Relaxed structures from a DFT study of interstitial Pd in SiC (P63mc)

They can include metastable forms and reference structures, such as a clean host or a free molecule. Learned potentials proposed many of the starting structures, and made any amorphous part.

A periodic cell (C48PdSi48), relaxed in r2SCAN:
97
Lattice="0 0 10.0772 9.2335 5.3309 0 0 10.6619 0" pbc="T T T"
Si 6.169 5.321 0.009
Si 7.713 7.983 0
Si 4.618 13.313 0
C 1.54 2.587 1.831
C 9.198 10.651 1.838
C 3.073 5.3 1.879
C 6.16 5.32 1.891
C 1.545 7.99 1.87
C 4.662 8.005 1.861
C 7.711 7.978 1.885
C 3.084 10.64 1.884
C 6.152 10.657 1.878
C 4.612 13.312 1.887
C 7.668 13.325 1.857
C 9.23 15.963 1.878
Si 0.004 1.738 2.518
Si 1.458 4.33 2.452
Si 4.616 4.428 2.507
Si 3.138 7.132 2.474
Si 6.173 7.097 2.517
Si 1.539 9.758 2.505
Si 4.625 9.769 2.518
Si 7.679 9.757 2.503
Si 3.077 12.415 2.509
Si 6.148 12.428 2.513
Si 9.193 12.444 2.477
Si 7.692 15.085 2.513
Pd 1.72 6.018 4.2
C 1.154 4.11 4.282
C 4.723 4.393 4.405
C 9.216 7.022 4.411
C 6.19 7.093 4.412
C 3.272 7.281 4.407
C 7.573 9.736 4.396
C 1.541 9.799 4.401
C 4.621 9.801 4.412
C 3.087 12.415 4.407
C 6.141 12.431 4.407
C 9.113 12.482 4.386
C 7.704 15.077 4.407
Si 1.521 2.563 5.045
Si 6.222 5.327 5.036
Si 7.714 7.964 5.023
Si 3.091 10.653 5.03
Si 6.119 10.676 5.034
Si 4.618 13.296 5.036
Si 7.654 13.326 5.039
Si 9.221 15.955 5.034
Si 1.529 8.106 5.09
Si 4.723 8.059 5.068
Si 9.053 10.539 5.077
Si 3.467 5.406 5.199
C 1.554 2.635 6.931
C 6.177 5.324 6.928
C 1.55 7.996 6.945
C 7.713 7.981 6.916
C 0.009 10.636 6.922
C 3.088 10.645 6.918
C 9.22 10.633 6.937
C 6.16 10.659 6.922
C 4.626 13.312 6.921
C 7.692 13.317 6.925
C 3.144 5.32 7.001
C 4.657 8.003 6.95
Si 1.548 6.201 7.533
Si 0.015 3.523 7.557
Si 3.093 3.523 7.563
Si 4.672 6.233 7.606
Si 7.717 6.208 7.558
Si 3.104 8.878 7.564
Si 6.191 8.888 7.565
Si 1.549 11.52 7.555
Si 4.623 11.537 7.558
Si 7.691 11.545 7.559
Si 6.162 14.207 7.558
Si 9.23 14.201 7.565
C 0.015 3.531 9.442
C 3.084 3.53 9.447
C 1.545 6.202 9.433
C 0 8.866 9.449
C 6.184 8.883 9.449
C 1.546 11.512 9.436
C 4.621 11.538 9.448
C 7.69 11.546 9.438
C 6.151 14.211 9.447
C 4.64 6.218 9.477
C 7.706 6.206 9.451
C 3.095 8.871 9.451
Si 1.548 2.624 10.048
Si 9.226 10.649 10.048
Si 3.085 5.311 10.069
Si 1.546 7.981 10.063
Si 4.645 7.999 10.069
Si 0.006 10.639 10.073
Si 3.086 10.644 10.076
Si 6.162 10.656 10.074
Si 7.686 13.318 10.061

A periodic cell (C48PdSi48), relaxed in r2SCAN:
97
Lattice="0 0 10.0772 9.2335 5.3309 0 0 10.6619 0" pbc="T T T"
Si 7.379 13.151 0.007
Pd 8.992 14.082 1.013
C 0.014 0.102 1.905
C 1.517 2.687 1.862
C 4.553 2.654 1.866
C 3.067 5.32 1.857
C 6.117 5.335 1.858
C 1.627 7.971 1.906
C 4.615 7.978 1.858
C 7.671 8.002 1.858
C 6.107 10.623 1.867
C 9.21 10.635 1.859
C 3.075 10.669 1.856
C 7.487 13.213 2.045
Si 3.029 1.78 2.495
Si 1.528 4.445 2.494
Si 4.586 4.425 2.495
Si 3.099 7.081 2.497
Si 6.142 7.108 2.494
Si 9.214 7.154 2.497
Si 4.587 9.741 2.494
Si 1.574 9.803 2.535
Si 7.656 9.766 2.494
Si 7.596 4.477 2.57
Si 9.208 12.345 2.571
Si 6.02 12.368 2.552
C 3.039 1.772 4.387
C 1.52 4.449 4.388
C 4.6 4.428 4.39
C 7.67 4.442 4.422
C 3.081 7.089 4.381
C 6.146 7.099 4.387
C 9.213 7.133 4.382
C 1.521 9.772 4.401
C 4.585 9.756 4.387
C 7.667 9.775 4.389
C 6.087 12.406 4.428
C 9.214 12.428 4.422
Si 1.514 2.675 5.013
Si 4.574 2.654 5.027
Si 3.067 5.325 5.013
Si 6.13 5.328 5.026
Si 9.216 5.355 4.994
Si 1.544 7.982 4.993
Si 4.605 7.982 5.01
Si 7.677 8 5.014
Si 6.118 10.641 5.027
Si 3.058 10.659 5.017
Si 9.211 10.651 5.026
Si 7.648 13.307 5.006
C 1.522 2.679 6.894
C 4.586 2.663 6.905
C 3.067 5.327 6.895
C 6.135 5.327 6.905
C 9.22 5.359 6.854
C 1.548 7.982 6.854
C 4.611 7.987 6.891
C 7.679 8 6.897
C 6.13 10.647 6.904
C 3.064 10.662 6.896
C 9.215 10.658 6.904
C 7.666 13.317 6.888
Si 0.002 8.894 7.441
Si 1.532 0.901 7.513
Si 6.129 3.547 7.515
Si 3.058 3.56 7.533
Si 1.528 6.219 7.51
Si 4.602 6.218 7.534
Si 7.682 6.22 7.51
Si 3.079 8.884 7.512
Si 6.143 8.874 7.532
Si 9.217 8.886 7.535
Si 4.599 11.548 7.532
Si 7.668 11.54 7.514
C 0.314 9.077 9.169
C 1.59 0.975 9.406
C 3.057 3.58 9.424
C 6.067 3.554 9.406
C 1.543 6.217 9.405
C 4.619 6.216 9.428
C 7.686 6.234 9.405
C 3.169 8.897 9.406
C 6.161 8.864 9.422
C 9.224 8.9 9.429
C 7.644 11.483 9.405
C 4.609 11.552 9.428
Si 0.054 0.119 9.943
Si 1.66 7.997 9.942
Si 3.077 5.335 10.048
Si 6.159 5.324 10.048
Si 7.691 8.005 10.049
Si 3.075 10.668 10.043
Si 9.225 10.681 10.048
Si 1.535 2.712 10.054
Si 4.548 2.663 10.056
Si 4.647 7.982 10.052
Si 6.113 10.614 10.055

A periodic cell (C92PdSi92, charge +2), relaxed in r2SCAN:
185
Lattice="1.5389 7.9964 10.0772 10.7724 7.9964 0 -9.2335 10.6619 0" pbc="T T T"
Si -1.546 7.991 0.001
Si 1.53 7.981 0.016
Si 4.62 7.984 0.012
Si -0.005 10.655 0.003
Si 3.073 10.654 0.005
Si 6.152 10.659 -0.001
Si -1.543 13.329 0.004
Si 1.537 13.323 0.002
Si 4.617 13.322 0.003
Si -0.003 16.001 0.007
C -4.54 13.37 1.778
C 1.541 2.681 1.853
C -0.008 5.33 1.886
C 3.079 5.329 1.889
C -4.62 7.989 1.885
C -1.546 7.994 1.887
C 1.533 7.989 1.897
C 4.618 7.992 1.893
C 7.695 8.001 1.886
C -6.141 10.653 1.853
C -3.079 10.661 1.887
C -0.002 10.657 1.887
C 3.073 10.659 1.887
C 6.149 10.659 1.885
C 9.213 10.673 1.863
C -1.526 13.329 1.885
C 1.543 13.32 1.886
C 4.616 13.319 1.888
C 7.689 13.324 1.884
C -3.064 16.003 1.88
C 0.003 15.995 1.893
C 3.08 15.967 1.866
C 1.534 18.655 1.888
Si -6.06 12.492 2.314
Si -1.548 4.445 2.511
Si 1.533 4.451 2.496
Si -3.079 7.1 2.51
Si -0.009 7.109 2.515
Si 3.077 7.107 2.519
Si 6.158 7.112 2.515
Si -4.612 9.762 2.497
Si -1.54 9.77 2.515
Si 1.536 9.769 2.518
Si 4.61 9.77 2.517
Si 7.683 9.775 2.513
Si 10.737 9.792 2.465
Si -3.058 12.444 2.492
Si 0.006 12.433 2.514
Si 3.078 12.432 2.52
Si 6.154 12.433 2.516
Si -4.598 15.117 2.489
Si -1.535 15.104 2.515
Si 1.535 15.092 2.515
Si 4.617 15.091 2.513
Si 3.076 17.727 2.466
Si -0.009 17.768 2.51
C -5.793 12.647 4.156
Pd 3.384 19.717 4.322
C 1.515 4.529 4.404
C -0.015 7.132 4.409
C 3.073 7.115 4.411
C -4.554 9.707 4.405
C -1.537 9.772 4.409
C 1.535 9.77 4.41
C 4.603 9.771 4.409
C 7.659 9.772 4.411
C -3.033 12.429 4.399
C 0.007 12.424 4.409
C 3.076 12.43 4.413
C 6.149 12.433 4.41
C 9.223 12.437 4.411
C -4.603 15.145 4.397
C -1.545 15.095 4.41
C 1.521 15.073 4.414
C 4.613 15.086 4.414
C 7.708 15.08 4.406
C 3.034 17.641 4.399
C -0.049 17.741 4.407
C -3.088 17.777 4.409
C 1.411 20.46 4.396
Si -0.05 5.389 5.044
Si -1.547 8.005 5.04
Si 1.534 8.002 5.037
Si 4.607 8.001 5.035
Si -3.051 10.659 5.044
Si 0.001 10.653 5.037
Si 3.069 10.655 5.035
Si 6.127 10.661 5.036
Si -1.508 13.324 5.039
Si 1.536 13.301 5.04
Si 4.611 13.306 5.041
Si 7.682 13.317 5.038
Si 6.18 15.918 5.046
Si -6.146 16.019 5.043
Si -3.062 16.014 5.039
Si -0.015 15.963 5.043
Si -1.571 18.66 5.041
Si 9.144 10.679 5.064
Si -4.467 13.41 5.079
Si 3.052 15.899 5.071
Si 1.406 18.579 5.108
Si 4.715 18.249 5.226
Si 2.781 21.609 5.22
C 1.532 7.993 6.923
C -3.08 10.657 6.924
C -0.006 10.656 6.922
C 3.069 10.656 6.92
C 6.149 10.66 6.92
C -4.616 13.325 6.935
C -1.542 13.323 6.924
C 1.532 13.317 6.926
C 4.612 13.32 6.926
C 7.691 13.328 6.92
C 10.76 13.334 6.93
C -6.159 15.993 6.922
C -3.08 15.99 6.924
C -0.007 15.984 6.928
C 3.07 15.97 6.947
C 6.153 15.976 6.933
C 9.226 15.996 6.925
C 1.517 18.642 6.949
C -4.624 18.655 6.92
C -1.546 18.653 6.923
C -0.013 21.322 6.937
C 4.627 18.606 7.007
C 3.041 21.355 7.002
Si 3.071 8.881 7.55
Si 4.607 11.544 7.544
Si 7.684 11.558 7.548
Si -3.086 19.544 7.544
Si -0.004 8.883 7.556
Si -1.539 11.546 7.555
Si 1.531 11.542 7.55
Si -3.069 14.218 7.572
Si -0.004 14.206 7.56
Si 3.07 14.189 7.571
Si 6.152 14.199 7.563
Si 9.222 14.226 7.561
Si 4.615 16.819 7.623
Si -7.699 16.886 7.558
Si -4.617 16.882 7.55
Si -1.544 16.877 7.561
Si 1.527 16.854 7.58
Si 7.693 16.876 7.564
Si -0.025 19.547 7.576
Si 3.061 19.535 7.564
Si 6.173 19.541 7.574
Si 1.491 22.24 7.617
Si 4.623 22.227 7.568
C 3.076 8.882 9.444
C -1.549 11.55 9.443
C 1.529 11.551 9.44
C 4.618 11.551 9.432
C -4.618 16.87 9.439
C 10.769 16.881 9.449
C -3.074 19.546 9.431
C 3.073 19.541 9.448
C -1.518 22.227 9.421
C 4.617 22.202 9.449
C -3.079 14.212 9.456
C -0.005 14.212 9.451
C 3.074 14.205 9.46
C 6.155 14.209 9.454
C 9.234 14.222 9.451
C -1.542 16.879 9.452
C 1.536 16.873 9.462
C 4.612 16.859 9.488
C 7.688 16.879 9.454
C -0.004 19.547 9.459
C 6.151 19.543 9.456
C 1.53 22.219 9.481
C 3.077 24.874 9.45
Si 3.072 10.669 10.039
Si -4.612 18.648 10.038
Si -3.048 21.341 10.005
Si 1.536 7.995 10.064
Si -0.012 10.665 10.055
Si -1.541 13.323 10.074
Si 1.531 13.323 10.073
Si 4.617 13.321 10.073
Si 7.701 13.331 10.069
Si -3.08 15.988 10.072
Si 9.23 15.996 10.074
Si -1.544 18.656 10.072
Si 4.616 23.978 10.059

A periodic cell (C92PdSi92), relaxed in r2SCAN:
185
Lattice="1.5389 7.9964 10.0772 10.7724 7.9964 0 -9.2335 10.6619 0" pbc="T T T"
Si 3.074 5.326 0
Si 6.155 5.336 0.003
Si -4.609 7.997 0.01
Si 7.697 7.999 0.001
Si -6.148 10.668 0.009
Si -3.075 10.665 0.004
Si -0.001 10.658 0.002
Si 3.082 10.659 0.003
Si 6.16 10.665 0
Si -4.615 13.334 0.003
Si -1.54 13.327 0.003
Si 1.537 13.321 0.004
Si 4.615 13.325 0.002
C 1.534 2.601 1.831
C -0.047 5.336 1.842
C 3.068 5.313 1.889
C -4.622 7.997 1.891
C -1.567 8.011 1.861
C 1.541 8.01 1.88
C 4.656 8.017 1.859
C 7.705 7.998 1.886
C -6.155 10.656 1.891
C -3.083 10.664 1.888
C -0.007 10.663 1.889
C 3.082 10.663 1.891
C 6.164 10.669 1.887
C 9.237 10.657 1.887
C -4.619 13.326 1.893
C -1.544 13.325 1.889
C 1.534 13.323 1.889
C 4.609 13.329 1.887
C 7.677 13.333 1.882
C -3.076 15.995 1.891
C 0.001 15.986 1.88
C 3.075 15.989 1.881
C 1.536 18.638 1.876
Si 1.446 4.342 2.458
Si -1.565 4.44 2.509
Si -3.09 7.11 2.519
Si -0.044 7.129 2.482
Si 3.133 7.147 2.478
Si 6.174 7.112 2.517
Si 10.768 9.746 2.521
Si -4.619 9.772 2.521
Si -1.549 9.776 2.518
Si 1.537 9.781 2.508
Si 4.632 9.786 2.521
Si 7.7 9.773 2.519
Si -6.159 12.43 2.516
Si -3.082 12.437 2.521
Si -0.006 12.44 2.52
Si 3.074 12.441 2.52
Si 6.145 12.446 2.519
Si -4.617 15.104 2.511
Si -1.534 15.101 2.516
Si 1.539 15.1 2.516
Si 4.612 15.104 2.518
Si 0.003 17.759 2.516
Si 3.076 17.763 2.517
Pd 1.715 6.029 4.21
C 1.132 4.125 4.282
C -0.126 7.167 4.386
C 3.263 7.298 4.415
C -4.619 9.77 4.415
C -1.555 9.786 4.413
C 1.533 9.832 4.402
C 4.652 9.823 4.416
C 7.686 9.762 4.411
C -6.152 12.423 4.413
C -3.078 12.429 4.413
C -0.011 12.448 4.412
C 3.068 12.449 4.412
C 9.08 12.406 4.402
C 6.116 12.456 4.412
C -4.496 15.064 4.412
C -1.499 15.093 4.409
C 1.548 15.099 4.41
C 4.608 15.108 4.412
C 7.662 15.114 4.414
C 0.002 17.741 4.412
C -3.033 17.776 4.415
C 3.081 17.757 4.413
C 1.503 20.347 4.418
Si -1.588 8.017 5.045
Si 9.218 10.631 5.03
Si -3.085 10.663 5.036
Si -0.021 10.682 5.033
Si 3.094 10.682 5.033
Si 6.172 10.691 5.037
Si -4.609 13.299 5.042
Si -1.544 13.324 5.034
Si 1.533 13.326 5.034
Si 4.595 13.336 5.036
Si 7.624 13.342 5.038
Si -2.993 15.999 5.038
Si 0.019 15.981 5.034
Si 3.078 15.987 5.037
Si 6.139 15.996 5.038
Si 1.529 18.613 5.04
Si 4.618 18.648 5.036
Si -1.512 18.657 5.037
Si 3.043 21.233 5.049
Si -0.208 5.215 5.078
Si 1.513 8.13 5.09
Si 4.723 8.076 5.071
Si -5.751 16.084 5.208
C 1.539 8.012 6.943
C -3.079 10.663 6.924
C -0.006 10.663 6.92
C 3.083 10.663 6.92
C 6.166 10.675 6.926
C -4.611 13.322 6.928
C -1.542 13.328 6.92
C 1.534 13.327 6.921
C 4.611 13.33 6.925
C 7.682 13.334 6.928
C 10.746 13.31 6.941
C -3.056 15.998 6.928
C 0.006 15.992 6.922
C 3.079 15.989 6.926
C 6.151 15.995 6.928
C 9.224 15.998 6.931
C 1.542 18.647 6.931
C -1.525 18.662 6.928
C 4.619 18.655 6.927
C 0.001 21.319 6.925
C 3.081 21.309 6.939
C -6.092 15.995 7.007
C -4.58 18.677 6.951
Si 1.536 11.548 7.548
Si -0.005 14.216 7.55
Si -7.696 16.875 7.529
Si -0.012 8.891 7.565
Si 3.096 8.887 7.559
Si -1.542 11.553 7.557
Si 4.621 11.554 7.555
Si 7.699 11.557 7.56
Si -3.074 14.217 7.559
Si 3.073 14.214 7.559
Si 6.148 14.219 7.561
Si 9.218 14.223 7.566
Si -4.564 16.907 7.61
Si -1.523 16.888 7.561
Si 1.543 16.876 7.561
Si 4.615 16.881 7.558
Si 7.691 16.886 7.56
Si 0.009 19.545 7.562
Si 3.08 19.535 7.567
Si 6.157 19.542 7.56
Si -3.053 19.566 7.573
Si 1.539 22.195 7.566
Si 4.624 22.192 7.57
C 3.082 8.868 9.438
C 1.538 11.545 9.438
C 4.617 11.546 9.446
C -0.015 14.221 9.434
C -1.541 16.888 9.448
C 7.702 16.888 9.446
C 3.076 24.87 9.429
C -1.538 11.554 9.45
C -3.084 14.22 9.451
C 3.072 14.215 9.451
C 6.154 14.219 9.453
C 9.231 14.22 9.455
C -4.6 16.888 9.481
C 1.537 16.879 9.451
C 4.621 16.881 9.45
C 10.772 16.881 9.452
C 0.003 19.547 9.456
C 3.08 19.539 9.46
C 6.158 19.546 9.453
C -3.068 19.556 9.462
C -1.535 22.218 9.455
C 1.539 22.205 9.456
C 4.615 22.204 9.457
Si 3.078 10.64 10.046
Si 0.001 10.661 10.076
Si -1.546 13.331 10.073
Si 1.519 13.329 10.054
Si -0.009 15.996 10.062
Si 3.079 15.995 10.073
Si 6.168 16.001 10.062
Si -7.694 18.648 10.066
Si 1.538 23.985 10.07
Si 4.617 23.987 10.071

A periodic cell (C92PdSi92, charge +1, atomic moments summing to 0.6 μB), relaxed in r2SCAN:
185
Lattice="1.5389 7.9964 10.0772 10.7724 7.9964 0 -9.2335 10.6619 0" pbc="T T T"
Si -1.542 2.666 0.004
Si 1.537 2.662 0.002
Si 0 5.334 0.006
Si 6.157 5.327 0
Si -4.615 7.99 0.004
Si -1.531 7.999 0
Si 1.539 7.998 0.004
Si 7.694 7.995 -0.001
Si -6.163 10.645 0.02
Si -3.072 10.65 0.017
Si 0 10.664 0
Si -4.618 13.32 0.002
Si -1.54 13.324 0.001
Si -0.004 15.99 -0.001
Si 3.068 15.988 0.001
Si 1.534 18.655 0.007
C -3.02 5.373 1.826
C 4.598 13.361 1.845
C 1.537 2.662 1.887
C 0.006 5.332 1.89
C 3.079 5.318 1.883
C -4.611 8.001 1.894
C -1.522 8.011 1.885
C 1.544 7.994 1.892
C 4.618 7.958 1.861
C 7.69 7.991 1.889
C -6.162 10.658 1.9
C -3.076 10.661 1.897
C 0.001 10.667 1.888
C 3.069 10.656 1.884
C 6.168 10.673 1.887
C 9.231 10.664 1.895
C -4.621 13.32 1.886
C -1.544 13.327 1.886
C 1.513 13.343 1.862
C -3.08 15.981 1.886
C -0.008 15.992 1.886
C 3.064 16.002 1.888
C 1.531 18.661 1.892
Si 6.21 12.546 2.411
Si -1.53 4.449 2.51
Si 1.54 4.436 2.518
Si -3.055 7.134 2.514
Si 0.004 7.108 2.52
Si 3.074 7.088 2.516
Si 6.157 7.088 2.515
Si 4.608 9.71 2.47
Si -4.616 9.779 2.525
Si -1.534 9.783 2.523
Si 1.531 9.77 2.51
Si 7.696 9.766 2.508
Si 10.771 9.774 2.521
Si -6.16 12.436 2.522
Si -3.08 12.439 2.52
Si -0.01 12.443 2.516
Si 3.036 12.467 2.474
Si -4.618 15.093 2.518
Si -1.543 15.099 2.519
Si 1.529 15.111 2.515
Si 4.608 15.128 2.502
Si -0.002 17.765 2.517
Si 3.068 17.776 2.524
Pd 4.89 11.55 4.227
C 6.262 12.94 4.267
C 1.533 4.428 4.413
C 0.001 7.103 4.415
C 3.059 7.057 4.415
C 4.547 9.557 4.414
C 1.489 9.747 4.407
C 7.766 9.691 4.413
C -4.616 9.8 4.415
C -1.539 9.799 4.416
C -6.162 12.439 4.414
C -3.085 12.445 4.413
C -0.021 12.445 4.414
C 9.238 12.441 4.41
C 2.964 12.501 4.391
C -4.621 15.088 4.412
C -1.539 15.092 4.414
C 1.529 15.113 4.413
C 4.594 15.225 4.402
C 7.741 15.188 4.414
C -3.072 17.724 4.417
C 0.017 17.741 4.411
C 3.061 17.799 4.416
C 1.538 20.439 4.414
Si 0.009 5.327 5.038
Si -1.508 8.038 5.044
Si 1.534 7.968 5.043
Si -3.081 10.677 5.037
Si -0.022 10.676 5.041
Si 9.253 10.665 5.046
Si -4.625 13.317 5.037
Si -1.553 13.324 5.037
Si -6.165 15.956 5.04
Si -3.079 15.956 5.04
Si -0.006 15.98 5.039
Si 3.037 16.045 5.042
Si 6.178 16.039 5.037
Si -1.51 18.571 5.046
Si 1.53 18.668 5.04
Si 4.611 18.667 5.038
Si 3.075 21.317 5.037
Si 4.599 7.867 5.078
Si 2.951 10.594 5.108
Si 1.484 13.35 5.05
Si 7.783 13.432 5.062
Si 4.542 13.56 5.136
Si 6.253 10.227 5.22
C 1.541 7.988 6.931
C -3.079 10.663 6.925
C -0.002 10.664 6.927
C -4.622 13.321 6.925
C -1.542 13.325 6.924
C 1.532 13.329 6.933
C 7.704 13.329 6.937
C 10.774 13.324 6.925
C -6.161 15.978 6.926
C -3.08 15.978 6.928
C -0.002 15.988 6.925
C 3.067 15.998 6.928
C 6.159 15.998 6.925
C 9.243 15.999 6.931
C -1.539 18.634 6.936
C 1.532 18.658 6.926
C 4.612 18.656 6.925
C 0.002 21.317 6.927
C 3.072 21.318 6.922
C 3.063 10.648 6.956
C 6.176 10.604 7.003
C 4.61 13.353 6.968
C -4.619 18.621 6.957
Si 0.005 8.887 7.563
Si 3.075 8.859 7.581
Si 4.613 11.544 7.552
Si 7.716 11.547 7.571
Si -1.542 11.55 7.556
Si 1.521 11.556 7.577
Si -3.083 14.207 7.557
Si -0.004 14.218 7.557
Si 3.056 14.23 7.584
Si 6.17 14.227 7.569
Si 9.245 14.221 7.567
Si -4.623 16.847 7.578
Si -7.694 16.872 7.563
Si -1.54 16.858 7.569
Si 1.53 16.885 7.563
Si 4.613 16.883 7.555
Si 7.701 16.886 7.557
Si -3.077 19.481 7.625
Si -0.001 19.538 7.565
Si 3.073 19.544 7.555
Si 6.151 19.543 7.555
Si 1.54 22.211 7.558
Si 4.609 22.203 7.553
C 4.616 11.545 9.443
C -1.535 11.555 9.447
C -3.077 14.214 9.445
C 0.014 14.226 9.437
C 6.16 14.21 9.449
C 4.617 16.876 9.448
C 3.074 19.547 9.448
C 6.152 19.546 9.45
C 1.53 22.213 9.445
C 4.603 22.214 9.438
C 3.077 8.876 9.465
C 1.536 11.552 9.463
C 3.075 14.218 9.464
C 9.234 14.217 9.456
C -4.62 16.866 9.465
C -1.538 16.874 9.459
C 1.541 16.885 9.454
C 7.695 16.881 9.45
C 10.774 16.883 9.456
C -3.08 19.523 9.49
C -0.005 19.543 9.455
C -1.539 22.209 9.456
C 3.073 24.877 9.455
Si -1.517 13.341 10.039
Si 6.142 21.333 10.049
Si 4.618 13.324 10.074
Si 6.157 15.982 10.06
Si 4.612 18.655 10.068
Si 7.698 18.661 10.065
Si 3.065 21.327 10.06

A periodic cell (C92PdSi92, charge +3, atomic moments summing to 0.7 μB), relaxed in r2SCAN:
185
Lattice="1.5389 7.9964 10.0772 10.7724 7.9964 0 -9.2335 10.6619 0" pbc="T T T"
Si -0.002 5.334 -0.001
Si 3.078 5.333 0
Si -4.618 7.996 0.002
Si -1.544 7.99 0.006
Si 1.534 7.989 0.011
Si 4.614 7.99 0.003
Si -3.08 10.655 0.005
Si -0.007 10.651 0.008
Si 3.071 10.651 0.007
Si -1.53 13.325 -0.001
Si 4.619 13.315 0.002
C 9.113 10.727 1.831
C -4.49 13.4 1.832
C 3.072 15.854 1.835
C 1.477 18.624 1.844
C 1.537 2.674 1.89
C -0.003 5.324 1.892
C 3.08 5.323 1.893
C -4.63 8 1.894
C -1.546 7.992 1.893
C 1.535 7.989 1.896
C 4.611 7.992 1.891
C 7.684 8.002 1.887
C -6.154 10.66 1.898
C -3.085 10.663 1.897
C -0.007 10.652 1.893
C 3.068 10.652 1.892
C 6.128 10.659 1.885
C -1.513 13.328 1.887
C 1.537 13.298 1.886
C 4.617 13.302 1.889
C 7.673 13.341 1.885
C -3.059 16.011 1.882
C 0 15.983 1.888
Si 10.54 9.865 2.407
Si 3.035 17.519 2.416
Si -1.567 4.489 2.516
Si 1.537 4.474 2.549
Si -3.083 7.112 2.523
Si -0.005 7.111 2.523
Si 3.074 7.11 2.523
Si 6.149 7.116 2.521
Si -1.537 9.763 2.526
Si 1.533 9.766 2.524
Si 4.6 9.768 2.523
Si 7.633 9.77 2.517
Si -3.015 12.435 2.526
Si 0.008 12.421 2.524
Si 3.076 12.421 2.526
Si 6.15 12.429 2.523
Si -5.917 12.578 2.452
Si 1.505 15.048 2.521
Si -1.537 15.101 2.523
Si 4.64 15.054 2.523
Si -4.584 15.158 2.522
Si -0.047 17.745 2.533
Si -4.594 9.756 2.556
Pd 3.091 19.551 3.239
C 1.542 4.463 4.427
C -0.001 7.111 4.414
C 3.077 7.11 4.415
C -4.598 9.762 4.432
C -1.534 9.771 4.417
C 1.539 9.77 4.417
C 4.616 9.771 4.417
C 7.691 9.772 4.409
C -3.059 12.439 4.414
C 0.006 12.437 4.417
C 3.079 12.432 4.42
C 6.154 12.437 4.417
C 9.235 12.439 4.407
C -4.604 15.117 4.413
C -1.54 15.102 4.415
C 1.535 15.1 4.413
C 4.618 15.101 4.414
C 7.697 15.1 4.414
C -3.084 17.774 4.415
C -0.022 17.757 4.422
C 3.071 17.758 4.435
C 1.533 20.432 4.427
C -6.091 12.474 4.459
Si -0.008 5.346 5.044
Si -1.539 7.996 5.04
Si 1.538 7.997 5.039
Si 4.612 7.999 5.04
Si -3.055 10.662 5.049
Si 0.005 10.66 5.04
Si 3.076 10.656 5.039
Si 6.145 10.665 5.042
Si 9.191 10.686 5.044
Si -1.523 13.33 5.044
Si 1.543 13.314 5.045
Si 4.614 13.315 5.045
Si 7.686 13.329 5.04
Si -6.141 16.009 5.047
Si -3.067 16.004 5.046
Si -1.56 18.659 5.048
Si -4.548 13.364 5.065
Si 3.077 15.937 5.054
Si -0.01 15.977 5.051
Si 6.165 15.975 5.052
Si 1.462 18.611 5.122
Si 4.697 18.631 5.121
Si 3.097 21.405 5.116
C 1.537 7.996 6.927
C -3.08 10.66 6.928
C -0.001 10.665 6.928
C 3.078 10.663 6.929
C 6.159 10.66 6.929
C -4.607 13.327 6.936
C -1.539 13.329 6.927
C 1.539 13.327 6.93
C 4.619 13.326 6.93
C 7.7 13.328 6.922
C 10.771 13.327 6.925
C -6.151 15.991 6.93
C -3.078 15.996 6.932
C -0.004 15.988 6.933
C 3.075 15.996 6.928
C 6.155 15.987 6.932
C 9.232 15.993 6.924
C -4.619 18.659 6.93
C -1.542 18.657 6.933
C 0.012 21.316 6.918
C 1.529 18.651 6.965
C 4.619 18.653 6.963
C 3.08 21.323 6.957
Si -0.006 8.886 7.544
Si 3.074 8.886 7.542
Si -1.545 11.554 7.549
Si 7.699 11.557 7.544
Si -7.696 16.881 7.546
Si 4.618 11.55 7.551
Si 1.539 11.551 7.552
Si -3.069 14.223 7.566
Si -0.002 14.21 7.563
Si 3.079 14.205 7.561
Si 6.16 14.21 7.561
Si 9.234 14.22 7.556
Si -4.614 16.885 7.555
Si -1.542 16.88 7.567
Si 1.529 16.864 7.58
Si 4.621 16.865 7.578
Si 7.696 16.878 7.56
Si -3.082 19.545 7.555
Si -0.016 19.546 7.578
Si 3.075 19.541 7.581
Si 6.168 19.547 7.575
Si 1.535 22.222 7.569
Si 4.63 22.212 7.563
C 3.067 8.882 9.445
C -1.562 11.561 9.435
C 9.239 14.22 9.45
C 10.761 16.888 9.442
C -1.516 22.221 9.431
C 4.618 22.189 9.442
C 3.077 24.868 9.443
C 1.535 11.55 9.456
C 4.62 11.547 9.455
C -3.085 14.219 9.456
C -0.003 14.211 9.456
C 3.078 14.211 9.454
C 6.157 14.209 9.454
C -4.622 16.882 9.459
C -1.544 16.88 9.46
C 1.535 16.871 9.464
C 4.611 16.87 9.462
C 7.688 16.878 9.453
C -3.082 19.548 9.46
C -0.006 19.545 9.464
C 3.071 19.536 9.461
C 6.149 19.54 9.459
C 1.542 22.21 9.455
Si 1.523 7.991 10.022
Si -0.033 10.679 10.019
Si 3.078 10.653 10.039
Si -4.632 18.666 10.042
Si -3.046 21.34 10.023
Si 4.612 23.956 10.024
Si -1.547 13.333 10.073
Si 7.703 13.334 10.069
Si 9.225 15.993 10.07
Si 7.683 18.653 10.074
Si 3.075 21.31 10.076
Si 1.535 23.985 10.072
